Relaxed structures from a DFT study of interstitial H in amorphous In-Ga-Zn oxide (In:Ga:Zn = 5:1:6)

They can include metastable forms and reference structures, such as a clean host or a free molecule. Learned potentials proposed many of the starting structures, and made any amorphous part.

A periodic cell (Ga6HIn30O90Zn36, charge +1), relaxed in r2SCAN:
163
Lattice="12.7801 0 0 0 12.7801 0 0 0 12.7801" pbc="T T T"
Zn 1.559 2.976 0.002
Zn 8.136 6.934 0.147
Zn 11.788 1.447 0.221
Zn 1.894 5.997 0.181
O 2.12 10.295 0.184
Zn 9.76 3.957 0.317
O 12.068 9.902 0.315
O 7.416 12.597 0.404
O 5.561 9.565 0.587
O 4.225 12.73 0.605
In 11.683 6.258 0.771
Zn 4.524 7.954 0.855
O 10.789 12.641 0.988
O 5.412 2.773 1.103
In 8.896 1.021 1.201
Zn 6.867 4.034 1.242
O 0.338 2.313 1.26
In 5.698 11.562 1.363
O 8.52 2.998 1.694
O 0.759 5.524 1.682
O 7.993 7.867 1.767
O 10.839 4.581 1.963
In 8.618 9.749 2.001
Zn 2.458 10.063 2.158
O 1.27 8.537 2.287
O 11.162 7.525 2.36
In 12.113 9.369 2.399
Zn 1.135 1.2 2.726
Ga 5 2.038 2.716
Zn 12.632 3.98 2.692
O 6.679 5.249 2.715
O 4.413 7.594 2.744
O 4.2 10.62 2.757
O 10.316 10.386 2.878
O 7.023 10.725 2.901
O 3.152 1.558 3.048
O 1.825 11.864 3.022
O 5.667 0.341 3.114
Zn 10.71 12.3 3.088
Zn 7.818 6.694 3.219
O 9.022 0.486 3.268
In 9.375 3.915 3.383
O 2.943 5.155 3.446
In 1.519 6.667 3.392
In 5.578 9.169 3.457
O 12.365 0.262 3.634
In 4.917 5.737 3.656
In 3.736 12.369 3.846
Zn 7.322 12.466 3.932
O 0.792 2.838 3.986
Ga 11.032 6.691 3.988
O 5.011 3.231 4.109
O 9.351 5.908 4.201
O 12.463 5.562 4.267
O 12.412 10.115 4.348
In 2.817 3.309 4.364
O 6.814 7.742 4.488
Ga 0.686 11.621 4.5
O 7.947 3.045 4.628
O 10.803 3.017 4.722
Zn 12.409 1.592 5.121
Zn 10.6 9.83 5.132
O 1.863 7.563 5.249
In 9.273 1.622 5.327
O 11.148 7.936 5.318
O 8.71 10.236 5.348
O 5.127 9.758 5.421
O 1.928 10.369 5.609
In 6.367 3.718 5.747
O 5.067 5.361 5.701
Zn 3.328 8.946 5.734
O 7.609 0.186 5.843
Zn 0.47 8.916 5.783
O 10.407 12.648 5.826
O 3.926 12.499 5.894
In 12.046 4.458 6.048
Zn 8.809 6.116 6.062
In 7.247 8.947 6.073
O 0.524 12.638 6.072
O 2.993 2.676 6.262
Ga 8.914 11.712 6.369
O 12.399 2.532 6.892
Zn 5.127 11.172 6.865
O 7.541 5.028 6.97
O 1.117 4.806 7.057
O 10.511 5.532 7.08
O 8.716 7.792 7.134
O 11.325 10.038 7.126
Zn 11.768 11.94 7.135
In 4.282 1.374 7.193
Zn 5.376 6.293 7.237
O 3.808 7.647 7.178
In 2.121 11.764 7.198
In 1.961 6.652 7.349
O 9.136 2.222 7.428
In 10.912 7.769 7.436
O 6.003 2.545 7.521
O 0.343 8.034 7.618
In 1.575 2.816 7.768
O 6.388 9.78 7.75
In 7.465 1.015 8.065
O 3.59 10.467 8.071
O 5.621 12.688 8.149
O 2.495 0.783 8.226
Zn 11.022 2.009 8.162
O 8.634 11.803 8.169
In 8.974 4.263 8.287
Zn 4.804 8.803 8.398
O 11.412 0.231 8.762
O 5.944 6.953 8.9
Zn 7.818 7.572 8.87
Zn 12.543 9.573 8.863
O 0.857 11.216 8.922
O 3.441 3.027 9.138
Zn 7.376 10.704 9.103
O 10.563 3.365 9.545
O 2.637 6.325 9.523
O 10.949 8.343 9.546
Zn 5.512 3.053 9.592
O 12.427 5.806 9.626
O 0.661 2.222 9.747
O 8.781 6.003 9.652
Zn 9.851 12.332 9.651
O 7.594 3.482 9.842
Zn 0.232 0.118 9.853
In 2.664 10.214 9.934
Zn 4.882 12.406 9.938
O 8.401 0.801 10.065
Zn 2.653 1.468 10.103
O 8.007 9.093 10.1
Zn 3.002 4.493 10.258
Zn 0.972 7.011 10.319
O 4.433 8.986 10.362
In 12.456 3.922 10.49
In 10.642 6.376 10.501
O 1.084 9.003 10.523
O 5.03 4.758 10.647
In 4.46 6.864 10.63
O 3.106 12.116 10.615
Zn 9.159 2.487 10.664
O 6.366 11.317 10.664
O 5.489 1.406 10.764
In 7.08 5.291 10.809
O 10.623 11.152 10.964
In 9.813 9.261 11.148
Zn 7.049 0.3 11.357
In 6.336 9.344 11.476
O 1.576 4.472 11.632
O 6.465 7.19 11.751
O 0.196 12.718 11.915
O 2.692 1.668 12.047
O 11.194 4.865 11.983
O 9.981 7.448 12.225
O 0.396 7.273 12.339
O 10.047 2.088 12.367
Ga 0.849 9.071 12.405
Zn 4.649 1.678 12.507
O 3.461 6.926 12.492
Ga 11.583 11.573 12.471
H 8.278 11.101 12.648
In 2.364 12.357 12.561
O 8.038 4.973 12.666
O 8.492 10.138 12.704

A periodic cell (Ga6HIn30O90Zn36, charge +1), relaxed in HSE06:
163
Lattice="12.7801 0 0 0 12.7801 0 0 0 12.7801" pbc="T T T"
Zn 1.575 2.954 -0.001
Zn 8.156 6.941 0.127
Zn 11.785 1.426 0.228
Zn 1.928 5.996 0.186
O 2.111 10.306 0.205
Zn 9.771 3.962 0.331
O 12.084 9.909 0.334
O 7.417 12.605 0.403
O 5.586 9.564 0.564
O 4.233 12.7 0.586
In 11.732 6.234 0.778
Zn 4.58 7.929 0.862
O 10.774 12.634 0.972
O 5.416 2.764 1.114
In 8.891 1.026 1.198
O 0.344 2.297 1.25
Zn 6.878 4.029 1.263
In 5.698 11.547 1.359
O 8.535 2.998 1.713
O 0.789 5.521 1.696
O 8.072 7.844 1.762
O 10.86 4.569 1.97
In 8.6 9.744 1.991
Zn 2.443 10.071 2.177
O 1.265 8.536 2.33
O 11.209 7.49 2.357
In 12.105 9.349 2.402
Zn 1.129 1.192 2.734
Ga 5.003 2.038 2.726
Zn 12.653 3.971 2.694
O 6.644 5.27 2.7
O 4.456 7.596 2.751
O 4.203 10.625 2.754
O 10.305 10.363 2.858
O 7.017 10.719 2.89
O 5.661 0.34 3.111
O 3.162 1.559 3.051
O 1.832 11.87 3.056
Zn 10.705 12.284 3.066
Zn 7.797 6.695 3.22
O 9.026 0.488 3.252
In 9.403 3.902 3.391
In 1.497 6.663 3.419
O 2.929 5.161 3.499
In 5.564 9.188 3.488
O 12.357 0.249 3.633
In 4.896 5.726 3.643
In 3.741 12.372 3.838
Zn 7.329 12.48 3.914
O 0.806 2.826 3.985
Ga 11.022 6.677 3.985
O 5.011 3.225 4.122
O 9.346 5.891 4.191
O 12.452 5.555 4.288
O 12.399 10.121 4.333
In 2.822 3.293 4.365
O 6.86 7.814 4.475
Ga 0.674 11.62 4.51
O 7.959 3.051 4.627
O 10.801 3.011 4.74
Zn 12.404 1.593 5.119
Zn 10.593 9.825 5.122
In 9.267 1.634 5.342
O 1.825 7.563 5.263
O 11.117 7.927 5.311
O 5.085 9.744 5.428
O 8.715 10.257 5.368
O 1.892 10.375 5.637
In 6.387 3.722 5.747
O 5.14 5.386 5.668
Zn 3.288 8.952 5.749
O 7.614 0.203 5.833
Zn 0.441 8.93 5.794
O 10.4 12.672 5.839
O 3.912 12.509 5.88
In 12.05 4.464 6.068
Zn 8.83 6.099 6.069
In 7.28 8.956 6.081
O 0.52 12.645 6.072
O 3.001 2.699 6.27
Ga 8.912 11.738 6.37
O 12.41 2.547 6.895
Zn 5.107 11.172 6.852
O 7.58 4.992 6.97
O 1.109 4.811 7.086
O 10.527 5.536 7.09
O 8.713 7.782 7.139
O 11.341 10.033 7.109
Zn 11.765 11.945 7.131
In 4.281 1.375 7.171
Zn 5.315 6.318 7.219
O 3.76 7.638 7.186
In 2.113 11.78 7.198
O 9.132 2.216 7.441
In 1.923 6.659 7.357
In 10.901 7.77 7.429
O 5.997 2.538 7.506
O 0.317 8.022 7.626
O 6.382 9.785 7.721
In 1.582 2.824 7.768
In 7.46 1.019 8.063
O 3.573 10.465 8.059
O 5.619 12.699 8.132
O 2.507 0.795 8.216
Zn 11.033 2.014 8.163
O 8.623 11.809 8.165
In 8.973 4.253 8.305
Zn 4.801 8.804 8.383
O 11.406 0.233 8.765
O 5.918 6.989 8.866
Zn 7.807 7.553 8.876
Zn 12.531 9.571 8.852
O 0.856 11.214 8.908
O 3.427 3.047 9.143
Zn 7.357 10.705 9.081
O 10.568 3.372 9.548
O 2.637 6.341 9.539
O 10.922 8.342 9.526
Zn 5.505 3.055 9.59
Zn 9.845 12.33 9.646
O 0.656 2.245 9.745
O 12.422 5.823 9.656
O 8.776 5.991 9.666
Zn 0.217 0.102 9.86
O 7.597 3.482 9.851
In 2.655 10.207 9.908
Zn 4.877 12.412 9.924
O 8.394 0.799 10.06
Zn 2.647 1.491 10.098
O 7.987 9.101 10.089
Zn 3.001 4.515 10.262
Zn 0.978 7.021 10.343
O 4.42 8.983 10.351
In 12.458 3.943 10.486
In 10.634 6.387 10.501
O 1.083 9.021 10.534
O 5.05 4.776 10.622
In 4.475 6.869 10.621
O 6.354 11.312 10.648
O 3.097 12.094 10.593
Zn 9.167 2.475 10.66
O 5.48 1.402 10.762
In 7.09 5.271 10.831
O 10.617 11.137 10.961
In 9.786 9.263 11.123
Zn 7.042 0.284 11.349
In 6.316 9.346 11.449
O 1.575 4.463 11.645
O 6.484 7.192 11.719
O 0.186 12.7 11.91
O 2.694 1.638 12.045
O 11.203 4.884 11.988
O 9.985 7.47 12.191
O 10.041 2.096 12.379
O 0.433 7.283 12.364
Ga 0.85 9.088 12.409
Zn 4.655 1.659 12.518
O 3.52 6.89 12.5
Ga 11.573 11.558 12.468
In 2.384 12.335 12.531
O 8.042 4.969 12.673
O 8.507 10.148 12.707
H 8.278 11.101 12.654

A periodic cell (Ga6HIn30O90Zn36, charge +1), relaxed in r2SCAN:
163
Lattice="12.7801 0 0 0 12.7801 0 0 0 12.7801" pbc="T T T"
Zn 1.515 3.02 0.001
Zn 8.135 6.964 0.141
Zn 11.745 1.49 0.241
Zn 1.898 5.996 0.239
O 2.128 10.337 0.202
Zn 9.733 3.984 0.33
O 12.073 9.941 0.324
O 7.389 12.62 0.412
O 5.535 9.589 0.618
O 4.201 12.769 0.626
In 11.66 6.269 0.774
Zn 4.48 7.992 0.866
O 10.764 12.673 1.001
In 8.849 1.049 1.231
O 5.413 2.776 1.156
O 0.313 2.339 1.266
Zn 6.846 4.063 1.265
In 5.67 11.608 1.395
O 8.499 3.03 1.718
O 0.73 5.529 1.7
O 8.043 7.874 1.771
O 10.813 4.606 1.977
In 8.571 9.783 1.991
Zn 2.429 10.11 2.182
O 1.256 8.561 2.27
O 11.159 7.545 2.356
In 12.099 9.39 2.386
Zn 1.124 1.235 2.739
Zn 12.591 3.995 2.728
O 6.633 5.295 2.714
Ga 5.015 2.039 2.775
O 4.348 7.612 2.752
O 4.165 10.657 2.776
O 10.288 10.413 2.862
O 6.973 10.723 2.889
O 1.808 11.912 3.028
O 3.151 1.577 3.081
Zn 10.683 12.357 3.087
O 5.675 0.34 3.188
Zn 7.77 6.732 3.234
O 8.974 0.479 3.281
In 9.341 3.946 3.411
In 1.485 6.677 3.398
O 2.905 5.165 3.451
In 5.518 9.188 3.456
O 12.342 0.298 3.636
In 4.874 5.755 3.665
In 3.721 12.393 3.891
O 0.764 2.851 3.997
Ga 10.988 6.719 3.987
O 4.984 3.264 4.141
Zn 7.34 12.355 4.058
O 9.309 5.945 4.21
O 12.42 5.601 4.295
O 12.391 10.159 4.326
In 2.79 3.321 4.38
O 6.756 7.78 4.493
Ga 0.657 11.671 4.495
O 7.899 3.082 4.646
O 10.757 3.056 4.744
Zn 10.459 9.873 4.912
Zn 12.319 1.625 5.131
O 8.552 10.381 5.216
In 9.199 1.634 5.346
O 1.816 7.58 5.253
O 11.068 8.025 5.266
O 5.08 9.812 5.424
O 1.913 10.406 5.588
O 5.011 5.397 5.711
Zn 0.455 8.95 5.676
In 6.329 3.759 5.782
Zn 3.294 8.982 5.754
O 10.439 0.007 5.852
O 7.677 0.146 5.933
O 3.881 12.548 5.94
In 7.182 9.056 6.04
In 11.964 4.516 6.09
Zn 8.766 6.175 6.078
O 0.503 12.651 6.086
O 2.949 2.733 6.297
Ga 9.126 11.61 6.474
O 12.354 2.577 6.901
O 10.761 10.291 6.939
Zn 5.089 11.224 6.897
O 7.486 5.094 6.988
O 1.035 4.873 7.111
O 10.443 5.612 7.097
O 8.626 7.88 7.114
Zn 5.296 6.34 7.237
O 3.71 7.693 7.207
In 2.09 11.78 7.21
Zn 11.776 11.976 7.161
In 4.222 1.43 7.256
O 9.091 2.284 7.446
In 1.84 6.735 7.386
In 10.77 8.055 7.378
O 5.981 2.564 7.537
O 0.212 8.233 7.544
In 1.512 2.859 7.78
O 6.334 9.824 7.76
In 7.45 0.988 8.014
O 3.542 10.493 8.094
O 2.406 0.808 8.25
Zn 10.961 2.035 8.153
O 8.608 11.823 8.226
O 5.563 12.73 8.188
In 8.936 4.314 8.284
Zn 4.764 8.833 8.409
O 11.388 0.272 8.784
O 5.874 7.015 8.888
Zn 7.747 7.615 8.859
O 0.776 11.201 8.921
O 3.44 3.031 9.142
Zn 12.611 9.499 9.082
Zn 7.318 10.744 9.118
O 10.537 3.417 9.543
O 2.615 6.349 9.532
O 10.927 8.457 9.521
Zn 5.527 3.075 9.603
O 8.742 6.07 9.649
O 12.426 5.881 9.653
Zn 9.821 12.381 9.684
O 0.636 2.279 9.77
Zn 0.207 0.147 9.864
O 7.573 3.54 9.862
In 2.673 10.255 9.978
Zn 4.855 12.469 9.988
O 8.368 0.853 10.068
Zn 2.61 1.509 10.123
O 7.961 9.125 10.103
Zn 3 4.507 10.254
O 4.414 9.019 10.388
In 12.414 3.974 10.487
In 10.616 6.442 10.457
Zn 1.016 6.961 10.462
In 4.442 6.894 10.64
O 1.129 8.999 10.584
O 3.061 12.167 10.634
Zn 9.136 2.529 10.661
O 5.011 4.794 10.653
O 6.327 11.355 10.693
O 5.468 1.454 10.806
In 7.064 5.329 10.832
O 10.606 11.196 10.989
In 9.761 9.323 11.147
Zn 7.035 0.345 11.367
In 6.309 9.382 11.503
O 1.559 4.521 11.631
O 6.444 7.222 11.758
O 0.183 12.752 11.924
O 11.149 4.918 11.973
O 2.67 1.717 12.069
O 9.964 7.502 12.189
O 10.009 2.12 12.379
O 0.396 7.298 12.389
Zn 4.625 1.724 12.546
O 3.425 6.958 12.499
Ga 0.869 9.089 12.473
Ga 11.573 11.611 12.489
In 2.336 12.41 12.592
O 8.017 5.004 12.688
O 8.442 10.185 12.702
H 8.22 11.15 12.662

A periodic cell (Ga6HIn30O90Zn36, charge +1), relaxed in HSE06:
163
Lattice="12.7801 0 0 0 12.7801 0 0 0 12.7801" pbc="T T T"
Zn 8.149 6.974 0.124
Zn 11.737 1.477 0.249
Zn 1.933 5.995 0.246
O 2.115 10.343 0.228
Zn 9.738 3.993 0.341
O 12.085 9.949 0.345
O 7.385 12.634 0.411
O 5.553 9.594 0.591
O 4.203 12.739 0.614
In 11.712 6.239 0.787
Zn 4.537 7.968 0.871
O 10.749 12.669 0.983
In 8.839 1.058 1.228
O 5.417 2.765 1.165
O 0.32 2.323 1.256
Zn 6.851 4.061 1.283
In 5.67 11.595 1.39
O 8.509 3.034 1.735
O 0.763 5.523 1.716
O 8.11 7.856 1.77
O 10.835 4.591 1.981
In 8.555 9.776 1.98
Zn 2.418 10.113 2.204
O 1.252 8.558 2.329
O 11.201 7.51 2.355
In 12.091 9.368 2.391
Zn 1.119 1.226 2.746
Zn 12.611 3.982 2.728
O 6.595 5.316 2.7
Ga 5.019 2.04 2.784
O 4.39 7.619 2.758
O 10.277 10.39 2.847
O 4.171 10.661 2.776
O 6.971 10.719 2.878
O 3.161 1.578 3.083
O 1.815 11.916 3.062
Zn 10.68 12.343 3.059
O 5.671 0.338 3.184
Zn 7.754 6.731 3.23
O 8.981 0.485 3.264
In 9.369 3.933 3.417
In 1.464 6.668 3.428
O 2.896 5.172 3.501
In 5.511 9.206 3.483
O 12.335 0.283 3.635
In 4.858 5.756 3.66
In 3.726 12.398 3.879
O 0.781 2.838 3.996
Ga 10.978 6.708 3.989
Zn 7.35 12.377 4.037
O 4.987 3.249 4.159
O 9.304 5.928 4.199
O 12.409 5.595 4.315
O 12.377 10.16 4.316
In 2.799 3.308 4.382
O 6.797 7.838 4.479
Ga 0.645 11.666 4.504
O 7.916 3.089 4.648
O 10.76 3.046 4.754
Zn 10.448 9.874 4.905
Zn 12.321 1.624 5.129
O 8.55 10.396 5.231
O 1.787 7.573 5.269
O 11.038 8.018 5.264
In 9.2 1.647 5.361
O 5.054 9.793 5.433
O 1.882 10.407 5.615
O 5.074 5.416 5.684
Zn 0.436 8.954 5.677
In 6.35 3.764 5.782
Zn 3.264 8.989 5.774
O 10.432 0.026 5.865
O 7.683 0.165 5.924
O 3.87 12.554 5.923
In 7.205 9.06 6.045
In 11.967 4.517 6.107
Zn 8.788 6.157 6.085
O 0.5 12.653 6.087
O 2.95 2.746 6.301
Ga 9.119 11.634 6.469
O 12.368 2.589 6.903
O 10.763 10.296 6.933
Zn 5.073 11.223 6.885
O 7.518 5.063 6.988
O 1.025 4.881 7.138
O 10.448 5.585 7.102
O 8.625 7.872 7.119
In 4.223 1.43 7.231
Zn 5.235 6.355 7.227
O 3.668 7.683 7.218
In 2.084 11.796 7.208
Zn 11.77 11.988 7.162
In 1.803 6.744 7.392
In 10.752 8.092 7.371
O 9.09 2.279 7.458
O 5.974 2.555 7.519
O 0.189 8.227 7.547
O 6.328 9.823 7.737
In 1.521 2.87 7.781
In 7.446 0.991 8.006
O 3.526 10.49 8.076
O 2.425 0.817 8.243
Zn 10.974 2.043 8.154
O 8.601 11.828 8.218
O 5.562 12.738 8.168
In 8.94 4.306 8.296
Zn 4.761 8.832 8.396
O 11.386 0.277 8.793
O 5.853 7.033 8.865
Zn 7.737 7.596 8.864
O 0.775 11.199 8.905
O 3.426 3.057 9.141
Zn 12.604 9.496 9.079
Zn 7.304 10.744 9.096
O 2.615 6.365 9.549
O 10.903 8.466 9.505
Zn 5.522 3.076 9.601
O 10.543 3.42 9.55
O 12.417 5.903 9.683
O 8.74 6.061 9.661
Zn 9.816 12.379 9.676
O 0.635 2.31 9.766
Zn 0.195 0.128 9.873
O 7.577 3.543 9.867
In 2.665 10.244 9.947
Zn 4.849 12.473 9.969
O 8.361 0.849 10.06
Zn 2.609 1.537 10.115
O 7.941 9.133 10.093
Zn 2.999 4.528 10.26
O 4.399 9.014 10.375
In 12.412 3.997 10.482
In 10.607 6.458 10.461
Zn 1.022 6.968 10.486
O 5.028 4.808 10.636
In 4.455 6.896 10.634
O 1.123 9.018 10.589
O 3.056 12.138 10.613
Zn 9.14 2.518 10.656
O 6.316 11.35 10.674
O 5.457 1.449 10.802
In 7.072 5.314 10.848
O 10.597 11.186 10.99
In 9.732 9.331 11.125
Zn 7.027 0.33 11.355
In 6.288 9.386 11.475
O 1.558 4.513 11.647
O 6.457 7.228 11.733
O 0.179 12.731 11.92
O 11.16 4.939 11.98
O 2.674 1.685 12.062
O 9.959 7.53 12.155
O 9.999 2.131 12.392
O 0.432 7.309 12.418
O 3.482 6.926 12.507
Ga 0.864 9.108 12.471
Ga 11.564 11.6 12.487
Zn 4.631 1.702 12.556
In 2.355 12.384 12.559
O 8.017 5.005 12.692
O 8.452 10.2 12.706
H 8.218 11.157 12.67
Zn 1.531 2.994 12.774

A periodic cell (Ga6HIn30O90Zn36, charge +1), relaxed in r2SCAN:
163
Lattice="12.7801 0 0 0 12.7801 0 0 0 12.7801" pbc="T T T"
Zn 1.565 2.981 0.005
Zn 11.796 1.441 0.23
Zn 1.941 5.995 0.204
Zn 8.223 6.984 0.23
H 4.321 9.835 0.164
O 2.248 10.264 0.171
Zn 9.773 3.97 0.328
O 12.166 9.935 0.338
O 5.25 9.681 0.428
O 7.282 0.026 0.473
O 4.187 12.751 0.639
In 11.718 6.258 0.767
Zn 5.029 7.431 0.756
O 10.791 12.633 0.972
O 5.387 2.802 1.127
In 8.907 1.03 1.2
O 0.346 2.313 1.263
Zn 6.878 4.025 1.269
In 5.721 11.693 1.419
O 8.539 3.014 1.698
O 0.783 5.517 1.691
O 7.801 7.954 1.806
In 8.618 9.831 1.779
O 10.85 4.594 1.975
Zn 2.473 10.042 2.186
O 1.267 8.54 2.316
O 11.162 7.521 2.353
In 12.102 9.371 2.399
O 4.604 7.516 2.603
Zn 1.144 1.212 2.736
Ga 4.992 2.056 2.74
Zn 12.63 3.978 2.698
O 6.731 5.243 2.742
O 10.279 10.376 2.802
O 4.221 10.621 2.752
O 7.025 10.718 2.824
O 1.823 11.858 3.021
O 3.154 1.567 3.081
Zn 10.713 12.279 3.07
O 5.663 0.361 3.169
Zn 7.829 6.739 3.238
O 9.032 0.485 3.268
In 9.367 3.937 3.39
In 1.51 6.663 3.409
In 5.605 9.147 3.416
O 2.975 5.196 3.491
O 12.358 0.276 3.624
In 4.971 5.729 3.713
In 3.725 12.359 3.86
Zn 7.347 12.446 3.931
O 0.798 2.851 3.994
Ga 11.042 6.701 3.987
O 5.018 3.261 4.123
O 9.356 5.934 4.2
O 12.469 5.571 4.277
O 12.37 10.143 4.34
In 2.82 3.335 4.382
O 6.749 7.676 4.543
Ga 0.669 11.633 4.493
O 7.951 3.06 4.647
O 10.801 3.034 4.728
Zn 12.405 1.602 5.123
Zn 10.577 9.824 5.133
In 9.275 1.628 5.33
O 1.872 7.583 5.257
O 11.173 7.945 5.319
O 8.695 10.253 5.33
O 5.118 9.773 5.37
O 1.906 10.38 5.597
Zn 3.33 8.973 5.749
O 7.612 0.188 5.84
In 6.377 3.712 5.785
O 5.052 5.332 5.758
Zn 0.456 8.93 5.781
O 10.409 12.655 5.828
O 3.906 12.51 5.903
In 7.24 8.949 6.049
In 12.041 4.464 6.059
Zn 8.816 6.101 6.064
O 0.51 12.65 6.067
O 2.993 2.68 6.272
Ga 8.918 11.718 6.369
Zn 5.119 11.185 6.838
O 12.396 2.539 6.9
O 7.545 5.041 7.003
O 1.121 4.816 7.051
O 10.509 5.541 7.097
O 8.727 7.796 7.095
O 11.307 10.04 7.127
Zn 11.761 11.941 7.141
In 4.281 1.385 7.211
O 3.824 7.655 7.188
In 2.108 11.78 7.188
Zn 5.368 6.286 7.278
In 1.96 6.667 7.347
O 9.13 2.228 7.436
In 10.917 7.779 7.444
O 6.012 2.547 7.55
O 0.342 8.05 7.625
O 6.37 9.799 7.704
In 1.574 2.829 7.775
O 3.574 10.464 8.035
In 7.47 1.007 8.078
O 5.617 12.692 8.138
O 2.487 0.791 8.233
Zn 11.015 2.009 8.169
O 8.644 11.809 8.168
In 8.967 4.261 8.321
Zn 4.813 8.831 8.397
O 11.408 0.232 8.77
Zn 7.828 7.526 8.805
O 5.949 6.94 8.947
Zn 12.529 9.577 8.894
O 0.854 11.219 8.917
O 3.451 3.039 9.145
Zn 7.37 10.699 9.06
O 2.62 6.321 9.508
Zn 5.528 3.057 9.623
O 10.561 3.368 9.554
O 12.425 5.811 9.631
O 10.936 8.344 9.561
O 0.663 2.226 9.748
O 8.763 6.009 9.698
Zn 9.857 12.314 9.672
Zn 0.242 0.129 9.844
O 7.599 3.498 9.891
In 2.67 10.227 9.91
Zn 4.89 12.433 9.941
O 7.994 9.051 9.986
O 8.415 0.796 10.073
Zn 2.662 1.479 10.107
Zn 3.01 4.495 10.28
Zn 0.968 7.013 10.333
O 4.457 9.014 10.353
In 12.459 3.926 10.494
In 10.644 6.382 10.513
O 1.107 9.009 10.533
In 4.419 6.897 10.588
O 6.369 11.329 10.616
O 3.113 12.117 10.618
Zn 9.159 2.483 10.682
O 5.042 4.78 10.656
O 5.503 1.404 10.774
In 7.07 5.312 10.866
O 10.65 11.115 10.958
In 9.74 9.257 11.153
Zn 7.092 0.244 11.375
In 6.456 9.388 11.469
O 1.573 4.477 11.634
O 0.211 12.714 11.914
O 2.703 1.679 12.045
O 11.208 4.861 11.989
O 6.365 7.241 11.965
O 10.031 7.429 12.264
O 10.06 2.098 12.378
O 0.451 7.276 12.355
Ga 0.919 9.071 12.421
Zn 4.673 1.678 12.517
O 3.527 6.855 12.487
O 8.293 9.906 12.55
Ga 11.594 11.562 12.459
In 2.351 12.369 12.558
O 8.045 5.028 12.708

A periodic cell (Ga6HIn30O90Zn36, charge +1), relaxed in HSE06:
163
Lattice="12.7801 0 0 0 12.7801 0 0 0 12.7801" pbc="T T T"
Zn 11.791 1.43 0.238
Zn 1.956 5.994 0.2
Zn 8.24 6.983 0.212
H 4.329 9.845 0.151
O 2.243 10.268 0.18
Zn 9.785 3.974 0.344
O 5.254 9.687 0.412
O 12.181 9.944 0.35
O 7.282 0.032 0.473
O 4.191 12.723 0.621
In 11.75 6.247 0.77
Zn 5.032 7.443 0.754
O 10.778 12.635 0.952
O 5.393 2.788 1.138
In 8.9 1.036 1.2
O 0.355 2.301 1.253
Zn 6.89 4.013 1.295
In 5.722 11.691 1.421
O 8.556 3.014 1.723
O 0.801 5.525 1.703
O 7.871 7.923 1.804
In 8.603 9.814 1.77
O 10.868 4.588 1.982
Zn 2.463 10.051 2.191
O 11.2 7.495 2.355
O 1.262 8.543 2.359
In 12.095 9.357 2.398
O 4.637 7.524 2.614
Zn 1.135 1.204 2.744
Ga 4.992 2.052 2.75
Zn 12.652 3.977 2.696
O 6.691 5.257 2.733
O 10.276 10.367 2.747
O 4.222 10.629 2.748
O 7.019 10.709 2.81
Zn 10.709 12.267 3.043
O 3.159 1.562 3.085
O 1.826 11.858 3.053
O 5.658 0.356 3.166
O 9.037 0.486 3.254
Zn 7.803 6.731 3.251
In 9.401 3.925 3.402
In 1.492 6.662 3.43
In 5.589 9.165 3.445
O 2.954 5.193 3.528
O 12.351 0.262 3.624
In 4.941 5.715 3.689
In 3.726 12.358 3.854
Zn 7.355 12.459 3.914
O 0.808 2.841 3.993
Ga 11.036 6.691 3.989
O 5.014 3.248 4.136
O 9.355 5.918 4.195
O 12.46 5.564 4.297
O 12.349 10.149 4.326
In 2.821 3.317 4.382
O 6.79 7.75 4.538
Ga 0.656 11.627 4.503
O 7.965 3.071 4.647
O 10.799 3.026 4.749
Zn 12.4 1.6 5.122
Zn 10.584 9.817 5.158
In 9.267 1.641 5.346
O 1.838 7.578 5.269
O 11.157 7.933 5.324
O 8.715 10.274 5.349
O 5.071 9.771 5.371
O 1.867 10.383 5.626
O 5.121 5.361 5.718
O 7.617 0.202 5.829
In 6.394 3.719 5.782
Zn 0.432 8.933 5.789
Zn 3.293 8.98 5.761
O 3.891 12.522 5.89
O 10.406 12.687 5.852
In 12.049 4.469 6.077
Zn 8.841 6.085 6.073
In 7.286 8.961 6.059
O 0.509 12.655 6.068
O 3.002 2.705 6.281
Ga 8.919 11.746 6.372
Zn 5.102 11.185 6.824
O 12.407 2.553 6.905
O 7.583 5.008 7.002
O 1.113 4.821 7.08
O 10.529 5.54 7.108
O 8.732 7.785 7.104
O 11.328 10.038 7.126
Zn 11.765 11.95 7.146
In 4.281 1.386 7.189
Zn 5.308 6.321 7.249
O 3.776 7.653 7.195
In 2.104 11.795 7.19
In 1.929 6.672 7.354
In 10.915 7.765 7.449
O 9.122 2.221 7.45
O 6.007 2.539 7.53
O 0.322 8.034 7.637
O 6.369 9.804 7.671
In 1.582 2.837 7.776
O 3.562 10.466 8.025
In 7.463 1.01 8.081
O 5.615 12.703 8.121
O 2.501 0.804 8.224
Zn 11.024 2.013 8.168
O 8.631 11.815 8.165
In 8.963 4.248 8.338
Zn 4.816 8.832 8.384
O 11.403 0.235 8.782
Zn 7.819 7.507 8.812
O 5.923 6.981 8.904
Zn 12.525 9.577 8.879
O 0.855 11.221 8.904
Zn 7.355 10.692 9.042
O 3.441 3.062 9.149
O 2.625 6.338 9.521
O 10.914 8.336 9.549
Zn 5.521 3.058 9.618
O 10.564 3.373 9.556
O 0.66 2.25 9.746
O 12.418 5.825 9.658
O 8.756 5.996 9.715
Zn 9.85 12.309 9.668
Zn 0.233 0.119 9.851
O 7.601 3.495 9.898
In 2.669 10.217 9.887
Zn 4.889 12.431 9.926
O 7.983 9.053 9.975
O 8.407 0.793 10.071
Zn 2.663 1.504 10.1
Zn 3.01 4.521 10.281
Zn 0.973 7.023 10.346
O 4.448 9.013 10.344
In 12.46 3.943 10.49
In 10.636 6.385 10.517
O 1.107 9.026 10.533
O 5.066 4.803 10.628
In 4.438 6.906 10.581
O 6.363 11.32 10.605
O 3.109 12.096 10.595
Zn 9.168 2.47 10.679
O 5.494 1.4 10.769
In 7.081 5.288 10.89
O 10.628 11.104 10.97
In 9.72 9.251 11.137
Zn 7.083 0.229 11.369
In 6.456 9.388 11.461
O 1.572 4.465 11.643
O 6.38 7.245 11.946
O 0.209 12.696 11.91
O 2.707 1.652 12.039
O 11.219 4.874 11.994
O 10.042 7.441 12.242
O 10.052 2.108 12.392
O 0.474 7.288 12.372
Ga 0.916 9.088 12.414
Zn 4.679 1.659 12.525
O 3.561 6.821 12.479
O 8.282 9.883 12.545
Ga 11.587 11.552 12.458
In 2.37 12.349 12.524
O 8.049 5.018 12.714
Zn 1.583 2.958 12.778
